Relaxed structures: InAs0.8125Sb0.1875/AlSb on InAs(001)

Each layer is strained to the substrate's lattice, and an alloy is one quasirandom cell.

A superlattice of the two layers (Al24As20In24Sb28), relaxed in r2SCAN:
96
Lattice="8.6069 0 0 0 8.6069 0 0 0 37.4848" pbc="T T T"
In 0 0.03 0.782
In 4.303 0.002 0.832
In 0 4.274 0.782
In 4.303 4.301 0.832
As 2.133 0.026 2.337
As 6.474 0.026 2.337
As 2.133 4.277 2.337
As 6.474 4.277 2.337
In 2.071 6.455 3.821
In 6.536 6.455 3.821
In 2.158 2.152 3.918
In 6.449 2.152 3.918
As 0 2.152 5.434
As 0 6.455 5.429
As 4.303 2.152 5.478
Sb 4.303 6.455 5.466
In 0 0.002 6.959
In 0 4.302 6.959
In 4.303 0.084 7.108
In 4.303 4.22 7.108
As 2.098 0.013 8.562
As 6.509 0.013 8.562
As 2.098 4.29 8.562
As 6.509 4.29 8.562
In 2.05 2.152 10.102
In 6.556 2.152 10.102
In 2.064 6.455 10.085
In 6.543 6.455 10.085
As 0 2.152 11.721
Sb 4.303 2.152 11.735
As 0 6.455 11.723
Sb 4.303 6.455 11.737
In 0 0.014 13.257
In 0 4.289 13.257
In 4.303 0 13.477
In 4.303 4.304 13.477
As 2.084 0.022 14.894
As 6.523 0.022 14.893
As 2.084 4.282 14.894
As 6.523 4.282 14.893
In 2.031 6.455 16.378
In 6.576 6.455 16.378
In 2.117 2.152 16.466
In 6.49 2.152 16.466
As 4.303 2.152 17.99
Sb 4.303 6.455 17.984
As 0 2.152 18.056
As 0 6.455 18.057
Al 0 0.004 19.355
Al 4.303 0.107 19.401
Al 4.303 4.197 19.401
Al 0 4.299 19.355
Sb 2.14 0.02 20.937
Sb 6.467 0.02 20.937
Sb 2.14 4.284 20.937
Sb 6.467 4.284 20.937
Al 2.133 2.152 22.515
Al 6.474 2.152 22.515
Al 2.156 6.455 22.476
Al 6.451 6.455 22.476
Sb 0 6.455 24.04
Sb 4.303 6.455 24.045
Sb 0 2.152 24.088
Sb 4.303 2.152 24.054
Al 0 4.314 25.622
Al 4.303 4.306 25.613
Al 0 8.596 25.622
Al 4.303 8.604 25.613
Sb 2.154 4.307 27.178
Sb 6.453 4.307 27.178
Sb 2.154 8.604 27.178
Sb 6.453 8.604 27.178
Al 2.152 2.152 28.738
Al 6.455 2.152 28.738
Al 2.153 6.455 28.741
Al 6.454 6.455 28.741
Sb 0 2.152 30.303
Sb 4.303 2.152 30.299
Sb 0 6.455 30.303
Sb 4.303 6.455 30.298
Al 0 4.304 31.866
Al 4.303 4.306 31.858
Al 0 8.606 31.866
Al 4.303 8.604 31.858
Sb 2.157 4.308 33.423
Sb 6.45 4.308 33.423
Sb 2.157 8.602 33.423
Sb 6.45 8.602 33.423
Al 2.172 2.152 34.979
Al 6.435 2.152 34.979
Al 2.161 6.455 34.998
Al 6.446 6.455 34.998
Sb 0 2.152 36.48
Sb 4.303 2.152 36.547
Sb 0 6.455 36.534
Sb 4.303 6.455 36.553
